Relaxed crystal structures

GdN (Fm-3m), relaxed in PBE:
{"group": "Fm-3m", "cell": {"a": 4.984}, "sites": [["Gd", "4a", 0, 0, 0], ["N", "4b", 0.5, 0.5, 0.5]]}

GdZrN2 (R-3m), relaxed in PBE:
{"group": "R-3m", "cell": {"a": 3.349, "c": 16.707}, "sites": [["Gd", "3a", 0, 0, 0], ["Zr", "3b", 0, 0, 0.5], ["N", "6c", 0, 0, 0.2419]]}

Gd2O2(CN2) (P-3m1), relaxed in PBE:
{"group": "P-3m1", "cell": {"a": 3.802, "c": 8.257}, "sites": [["Gd", "2d", "1/3", "2/3", 0.1787], ["O", "2d", "1/3", "2/3", 0.897], ["C", "1b", 0, 0, 0.5], ["N", "2c", 0, 0, 0.3504]]}

GdLuN2 (R-3m), relaxed in PBE:
{"group": "R-3m", "cell": {"a": 3.444, "c": 16.904}, "sites": [["Gd", "3a", 0, 0, 0], ["Lu", "3b", 0, 0, 0.5], ["N", "6c", 0, 0, 0.247]]}

GdTaN2 (P63/mmc), relaxed in PBE:
{"group": "P6_3/mmc", "cell": {"a": 3.197, "c": 11.254}, "sites": [["Gd", "2a", 0, 0, 0], ["Ta", "2d", "1/3", "2/3", 0.75], ["N", "4f", "1/3", "2/3", 0.1366]]}

GdHfN2 (R-3m), relaxed in PBE:
{"group": "R-3m", "cell": {"a": 3.324, "c": 16.685}, "sites": [["Gd", "3a", 0, 0, 0], ["Hf", "3b", 0, 0, 0.5], ["N", "6c", 0, 0, 0.2402]]}

GdTiN2 (R-3m), relaxed in PBE:
{"group": "R-3m", "cell": {"a": 3.217, "c": 16.181}, "sites": [["Gd", "3a", 0, 0, 0], ["Ti", "3b", 0, 0, 0.5], ["N", "6c", 0, 0, 0.2377]]}

GdHfN2 (Fd-3m), relaxed in PBE:
{"group": "Fd-3m", "origin": 2, "cell": {"a": 9.48}, "sites": [["Gd", "16c", 0, 0, 0], ["Hf", "16d", 0.5, 0.5, 0.5], ["N", "32e", 0.2595, 0.2595, 0.2595]]}

Gd2HfTaN4 (P2/m), relaxed in PBE:
{"group": "P2/m", "cell": {"a": 5.69, "b": 3.283, "c": 5.838, "beta": 108.97}, "sites": [["Gd", "1a", 0, 0, 0], ["Gd", "1e", 0.5, 0.5, 0], ["Hf", "1f", 0, 0.5, 0.5], ["Ta", "1g", 0.5, 0, 0.5], ["N", "2m", 0.756, 0, 0.2825], ["N", "2n", 0.266, 0.5, 0.2842]]}

GdNbN2 (P63/mmc), relaxed in PBE:
{"group": "P6_3/mmc", "cell": {"a": 3.211, "c": 11.224}, "sites": [["Gd", "2a", 0, 0, 0], ["Nb", "2d", "1/3", "2/3", 0.75], ["N", "4f", "1/3", "2/3", 0.1356]]}
